Relaxed structures: P63mc AlN(10-10) on Fm-3m PbTe(100)

4 cells of AlN(10-10) on 3 of PbTe(100), with [1-210] along [001]; the film is strained by +4.9% and −1.8% in the plane and −1.1% along its normal. The learned potential PET-MAD placed the film on the substrate, for up to three pairs of terminations. DFT then relaxed up to 6 Å on each side of the interface, with the rest of the substrate held and the rest of the film rigid, and the same atoms of each slab alone.

The interface (56 Al, 56 N, 21 Pb and 21 Te atoms), relaxed in r2SCAN+rVV10:
154
Lattice="4.6017 4.6017 0 -9.2034 4.6017 0 0 0 53.76" pbc="T T F"
Te -2.306 2.303 7.412
Te 2.296 2.303 7.412
Te -2.306 6.905 7.412
Pb -0.006 0.011 7.562
Pb -4.607 4.613 7.562
Pb -0.006 4.613 7.562
Pb -2.298 2.302 10.534
Pb -6.9 6.903 10.534
Pb -2.298 6.903 10.534
Te -4.602 4.597 10.634
Te 0 4.597 10.634
Te -4.602 9.199 10.634
Pb 0 0 13.927
Te -2.301 2.301 13.927
Te 2.301 2.301 13.927
Pb -4.602 4.602 13.927
Pb 0 4.602 13.927
Te -2.301 6.902 13.927
Te 0 0 17.181
Pb -2.301 2.301 17.181
Pb 2.301 2.301 17.181
Te -4.602 4.602 17.181
Te 0 4.602 17.181
Pb -2.301 6.902 17.181
Pb 0 0 20.435
Te -2.301 2.301 20.435
Te 2.301 2.301 20.435
Pb -4.602 4.602 20.435
Pb 0 4.602 20.435
Te -2.301 6.902 20.435
Te -0.046 4.635 23.624
Pb -2.319 6.911 23.551
Pb -2.227 2.212 23.683
Te -4.586 9.176 23.733
Pb 2.191 2.41 23.806
Te -4.641 4.627 23.851
Te -2.221 2.198 26.715
Pb -4.349 4.332 26.812
Te -2.248 6.822 26.925
Pb -0.018 4.61 27.055
Te 2.155 2.436 27.162
Pb -4.327 8.909 27.424
N -0.106 4.687 29.63
Al 1.2 3.381 29.715
Al -2.353 6.933 29.677
N -3.656 8.236 29.722
Al -1.244 1.222 29.917
N -2.5 2.478 29.866
Al -4.62 4.599 29.922
N -5.878 5.856 29.898
N 0.408 1.864 30.505
N -5.377 2.981 30.483
Al -1.673 3.999 30.47
N 2.717 4.173 30.506
Al -7.45 5.128 30.527
N -3.002 5.355 30.483
Al 0.582 6.253 30.47
Al -5.15 7.428 30.527
Al 0.011 2.29 32.338
Al -5.76 3.406 32.329
N -1.313 3.632 32.339
Al 2.291 4.569 32.339
Al -3.428 5.738 32.329
N 0.949 5.893 32.339
N -7.094 4.743 32.366
N -4.765 7.073 32.366
Al -2.857 2.836 33.147
N -4.206 4.184 33.136
N -0.765 0.744 33.153
N 1.556 3.024 33.16
Al -0.564 5.144 33.182
Al -6.303 6.281 33.169
N -1.902 6.482 33.169
Al -4.021 8.601 33.186
Al -1.142 1.12 34.97
N -2.482 2.461 34.986
Al 1.159 3.421 34.97
Al -4.593 4.571 34.97
N -0.181 4.762 34.986
N -5.933 5.912 34.986
Al -2.292 6.872 34.97
N -3.632 8.213 34.986
N 0.394 1.886 35.818
N -5.358 3.036 35.818
Al -1.717 3.996 35.834
N 2.695 4.187 35.818
Al -7.469 5.146 35.834
N -3.058 5.337 35.818
Al 0.584 6.297 35.834
Al -5.168 7.447 35.834
Al 0.009 2.27 37.627
Al -5.743 3.421 37.627
N -1.332 3.611 37.643
Al 2.31 4.571 37.627
N -7.084 4.762 37.643
Al -3.442 5.722 37.627
N 0.969 5.912 37.643
N -4.783 7.062 37.643
N -0.757 0.735 38.474
Al -2.867 2.846 38.491
N 1.544 3.036 38.474
N -4.208 4.187 38.474
Al -0.566 5.146 38.491
Al -6.318 6.297 38.491
N -1.907 6.487 38.474
Al -4.018 8.598 38.491
Al -1.142 1.12 40.283
N -2.482 2.461 40.3
Al 1.159 3.421 40.283
Al -4.593 4.571 40.283
N -0.181 4.762 40.3
N -5.933 5.912 40.3
Al -2.292 6.872 40.283
N -3.632 8.213 40.3
N 0.394 1.886 41.131
N -5.358 3.036 41.131
Al -1.717 3.996 41.147
N 2.695 4.187 41.131
Al -7.469 5.146 41.147
N -3.058 5.337 41.131
Al 0.584 6.297 41.147
Al -5.168 7.447 41.147
Al 0.018 2.261 42.946
Al -5.734 3.411 42.946
Al 2.319 4.561 42.946
Al -3.433 5.712 42.946
N -1.327 3.606 42.962
N -7.079 4.756 42.962
N 0.974 5.907 42.962
N -4.779 7.057 42.962
N -0.757 0.734 43.774
Al -2.875 2.852 43.758
N 1.544 3.035 43.774
N -4.208 4.186 43.774
Al -0.574 5.153 43.758
Al -6.326 6.303 43.758
N -1.908 6.487 43.774
Al -4.025 8.604 43.758
N -2.467 2.442 45.619
N -0.166 4.743 45.619
N -5.918 5.893 45.619
N -3.617 8.194 45.619
Al -1.122 1.099 45.658
Al 1.179 3.4 45.658
Al -4.574 4.55 45.658
Al -2.273 6.851 45.658
Al -1.796 4.072 46.197
Al -7.548 5.222 46.197
Al 0.505 6.373 46.197
Al -5.248 7.523 46.197
N 0.409 1.869 46.368
N -5.343 3.019 46.368
N 2.71 4.169 46.368
N -3.043 5.32 46.368

The strained slab of P63mc AlN(10-10) alone (56 Al and 56 N atoms), relaxed in r2SCAN+rVV10:
112
Lattice="4.6017 4.6017 0 -9.2034 4.6017 0 0 0 30.24" pbc="T T F"
N -2.466 2.444 6.812
N -0.165 4.745 6.812
N -5.917 5.896 6.812
N -3.616 8.196 6.812
Al -1.219 1.197 6.981
Al 1.082 3.498 6.982
Al -4.67 4.648 6.982
Al -2.369 6.949 6.981
Al -1.696 3.975 7.514
Al -7.448 5.126 7.514
Al 0.604 6.276 7.514
Al -5.148 7.427 7.514
N 0.412 1.867 7.565
N -5.34 3.018 7.565
N 2.713 4.168 7.565
N -3.039 5.319 7.565
Al 0 2.279 9.415
Al -5.752 3.43 9.415
N -1.333 3.612 9.404
Al 2.301 4.58 9.415
N -7.085 4.763 9.404
Al -3.451 5.731 9.415
N 0.968 5.913 9.404
N -4.784 7.064 9.404
N -0.755 0.733 10.217
Al -2.86 2.838 10.225
N 1.546 3.034 10.217
N -4.206 4.184 10.217
Al -0.559 5.139 10.225
Al -6.311 6.29 10.225
N -1.905 6.485 10.217
Al -4.01 8.591 10.225
Al -1.143 1.122 12.032
N -2.484 2.463 12.048
Al 1.157 3.423 12.032
Al -4.595 4.574 12.032
N -0.183 4.764 12.048
N -5.935 5.914 12.048
Al -2.294 6.874 12.032
N -3.634 8.215 12.048
N 0.392 1.888 12.879
N -5.36 3.038 12.879
Al -1.719 3.998 12.896
N 2.693 4.189 12.879
Al -7.471 5.149 12.896
N -3.059 5.339 12.879
Al 0.582 6.299 12.896
Al -5.17 7.45 12.896
Al 0.007 2.273 14.688
Al -5.745 3.423 14.688
N -1.333 3.614 14.705
Al 2.308 4.574 14.688
N -7.086 4.764 14.705
Al -3.444 5.724 14.688
N 0.967 5.914 14.705
N -4.785 7.065 14.705
N -0.759 0.738 15.536
N 1.542 3.039 15.536
N -4.21 4.189 15.536
N -1.909 6.49 15.536
Al -2.869 2.848 15.552
Al -0.568 5.149 15.552
Al -6.32 6.299 15.552
Al -4.019 8.6 15.552
Al -1.143 1.122 17.345
Al 1.157 3.423 17.345
Al -4.595 4.574 17.345
Al -2.294 6.874 17.345
N -2.484 2.463 17.361
N -0.183 4.764 17.361
N -5.935 5.914 17.361
N -3.634 8.215 17.361
N 0.392 1.888 18.192
N -5.36 3.038 18.192
Al -1.719 3.998 18.209
N 2.693 4.189 18.192
Al -7.471 5.149 18.209
N -3.059 5.339 18.192
Al 0.582 6.299 18.209
Al -5.17 7.45 18.209
Al 0.016 2.263 20.008
Al -5.736 3.413 20.008
N -1.329 3.608 20.023
Al 2.317 4.564 20.008
N -7.081 4.759 20.023
Al -3.435 5.714 20.008
N 0.972 5.909 20.023
N -4.78 7.06 20.023
N -0.759 0.737 20.836
Al -2.876 2.854 20.819
N 1.542 3.038 20.836
N -4.21 4.188 20.836
Al -0.576 5.155 20.819
Al -6.328 6.306 20.819
N -1.91 6.489 20.836
Al -4.027 8.607 20.819
Al -1.124 1.101 22.72
N -2.469 2.444 22.681
Al 1.177 3.402 22.72
Al -4.575 4.553 22.72
N -0.168 4.745 22.681
N -5.92 5.895 22.681
Al -2.275 6.854 22.72
N -3.619 8.196 22.681
Al -1.798 4.074 23.259
Al -7.55 5.224 23.259
Al 0.503 6.375 23.259
Al -5.249 7.525 23.259
N 0.407 1.871 23.429
N -5.345 3.021 23.429
N 2.708 4.172 23.429
N -3.045 5.322 23.429
